Relaxed surfaces of Ti2GaC (P63/mmc)

Miller indices refer to the conventional cell with roughly a = 3.1 Å, c = 13.4 Å. A slab's termination, or an adsorbate's site, needn't be the most stable one. Unless it was free, the lattice is the bulk crystal's, which may come from another functional.

A (0001) slab (2 C, 2 Ga and 4 Ti atoms), relaxed in r2SCAN with the first 3 atoms held:
8
Lattice="3.068 0 0 -1.534 2.657 0 0 0 25.8595" pbc="T T F"
C 0 0 10.689
Ti 0 1.771 11.831
Ga 1.534 0.886 14.029
Ga 0 1.771 7.388
Ti 1.534 0.886 9.53
Ti 0 1.771 16.213
C 0 0 17.379
Ti 1.534 0.886 18.493

A (10-10) slab (8 C, 8 Ga and 16 Ti atoms), relaxed in r2SCAN:
32
Lattice="3.068 0 0 0 13.3573 0 0 0 26.2137" pbc="T T F"
Ga 1.534 3.339 7.709
Ti 0 1.139 8.36
Ti 0 5.539 8.36
C 1.534 6.727 9.067
C 1.534 13.309 9.067
Ti 0 7.812 10.034
Ti 0 12.224 10.034
Ga 0 3.339 10.07
Ti 1.534 1.162 10.898
Ti 1.534 5.516 10.898
Ga 1.534 10.018 10.921
C 0 0.007 11.78
C 0 6.672 11.78
Ga 1.534 3.339 12.743
Ti 1.534 7.81 12.656
Ti 1.534 12.226 12.656
Ga 0 10.018 13.471
Ti 0 1.132 13.557
Ti 0 5.547 13.557
C 1.534 6.685 14.433
C 1.534 13.351 14.433
Ga 0 3.339 15.293
Ti 0 7.841 15.315
Ti 0 12.195 15.315
Ga 1.534 10.018 16.144
Ti 1.534 1.133 16.179
Ti 1.534 5.545 16.179
C 0 0.048 17.147
C 0 6.63 17.147
Ti 1.534 7.818 17.853
Ti 1.534 12.218 17.853
Ga 0 10.018 18.505

A (10-11) slab (8 C, 8 Ga and 16 Ti atoms), relaxed in r2SCAN with the first 13 atoms held:
32
Lattice="3.068 0 0 1.534 13.619 0 0 0 25.998" pbc="T T F"
C 1.534 12.582 11.042
Ti 1.534 4.567 11.253
Ti 3.068 11.29 11.688
Ga 1.534 8.962 12.128
C 3.068 5.514 12.345
Ga 1.534 2.066 12.562
Ti 1.534 13.356 13.002
Ti 1.534 6.46 13.436
C 3.068 12.064 13.648
Ti 3.068 4.048 13.859
Ti 1.534 10.771 14.294
Ga 3.068 8.443 14.734
C 1.534 4.995 14.951
Ga 1.534 2.982 7.653
Ti 3.068 0.721 7.898
C 3.068 13.035 8.364
Ti 3.068 5.004 8.718
Ti 1.534 11.793 9.102
C 1.534 5.982 9.662
Ga 3.068 9.488 9.701
Ga 3.068 2.562 10.005
Ti 1.534 0.255 10.388
Ti 3.068 6.954 10.771
Ga 3.068 1.564 15.138
Ti 3.068 12.835 15.585
Ti 3.068 5.967 16.039
C 1.534 11.581 16.328
Ti 1.534 3.55 16.455
Ti 3.068 10.276 16.785
Ga 1.534 8.032 17.222
C 3.068 4.426 17.642
Ti 1.534 5.518 18.375

A (20-21) slab (16 C, 16 Ga and 32 Ti atoms), relaxed in r2SCAN with the first 28 atoms held:
64
Lattice="3.068 0 0 1.534 26.8464 0 0 0 27.0413" pbc="T T F"
Ti 1.534 18.363 11.316
Ga 1.534 2.709 11.539
C 3.068 12.766 11.649
Ga 1.534 22.822 11.759
Ti 1.534 7.168 11.983
Ti 3.068 0.435 12.203
C 3.068 19.412 12.31
Ti 1.534 11.542 12.418
Ti 3.068 4.809 12.638
Ga 1.534 16.001 12.861
C 3.068 26.058 12.971
Ga 3.068 9.268 13.081
Ti 1.534 20.46 13.305
Ti 3.068 13.726 13.525
C 1.534 5.857 13.632
Ti 1.534 24.834 13.74
Ti 3.068 18.1 13.96
Ga 3.068 2.446 14.183
C 1.534 12.503 14.293
Ga 3.068 22.559 14.403
Ti 3.068 6.905 14.627
Ti 1.534 0.172 14.847
C 1.534 19.149 14.954
Ti 3.068 11.279 15.062
Ti 1.534 4.546 15.282
Ga 3.068 15.738 15.505
C 1.534 25.795 15.615
Ga 1.534 9.005 15.725
Ti 3.068 5.273 7.639
Ga 1.534 16.489 7.927
C 1.534 6.431 8.261
Ti 3.068 14.233 8.362
Ti 3.068 18.619 8.795
C 1.534 12.975 8.939
Ga 3.068 2.884 9.028
Ti 3.068 7.416 9.358
C 1.534 19.737 9.608
Ti 1.534 0.691 9.672
Ti 3.068 11.803 9.8
Ti 1.534 5.053 10.004
Ga 3.068 16.261 10.28
C 1.534 26.285 10.256
Ga 1.534 9.517 10.479
Ti 3.068 20.721 10.682
Ti 1.534 13.998 10.879
C 3.068 6.13 11.005
Ti 3.068 25.105 11.114
Ti 3.068 20.207 15.952
Ti 1.534 13.468 16.144
C 3.068 5.618 16.323
Ti 3.068 24.565 16.385
Ti 1.534 17.843 16.582
Ga 1.534 2.149 16.656
C 3.068 12.296 17.007
Ga 1.534 22.303 16.987
Ti 1.534 6.667 17.182
Ti 1.534 26.754 17.476
Ti 1.534 11.047 17.596
C 3.068 18.825 17.655
Ga 3.068 8.798 18.075
C 3.068 25.579 18.325
Ti 1.534 19.941 18.471
Ti 1.534 24.323 18.91
Ga 3.068 22.069 19.337
